Relaxed point defects in CaPd5 (P4/mmm)

Each is one defect in a periodic cell, named by the atoms that it adds and removes. Nearby atoms may have rearranged, and its site needn't be the most stable one. Unless it was free, the lattice is the bulk crystal's, which may come from another functional.

One interstitial H atom (Ca4HPd20, net moment 1.8 μB), relaxed in r2SCAN with the lattice free:
25
Lattice="-4.0177 -4.0177 0 -8.0353 0 0 20.0883 0 -12.1962" pbc="T T T"
Pd 10.069 -4.006 -12.186
Pd 14.086 -3.984 -12.186
Pd 12.088 -1.986 -12.186
Pd 16.084 -1.986 -12.186
H 10.069 -1.986 -11.96
Ca 8.06 -3.995 -10.082
Ca 12.077 -3.995 -10.082
Pd 10.069 -1.986 -10.05
Pd 14.086 -1.986 -10.083
Pd 2.033 -3.996 -7.976
Pd 6.051 -3.994 -7.976
Pd 4.043 -1.986 -7.976
Pd 8.059 -1.986 -7.976
Pd 0.024 -3.995 -6.081
Pd 4.042 -3.995 -6.081
Pd 2.033 -1.986 -6.082
Pd 6.051 -1.986 -6.078
Pd -1.984 -3.998 -4.185
Pd 2.033 -3.993 -4.185
Pd 0.027 -1.986 -4.185
Pd 4.04 -1.986 -4.185
Ca -8.011 -3.995 -2.083
Ca -3.993 -3.995 -2.083
Pd -6.002 -1.986 -2.073
Pd -1.984 -1.986 -2.115
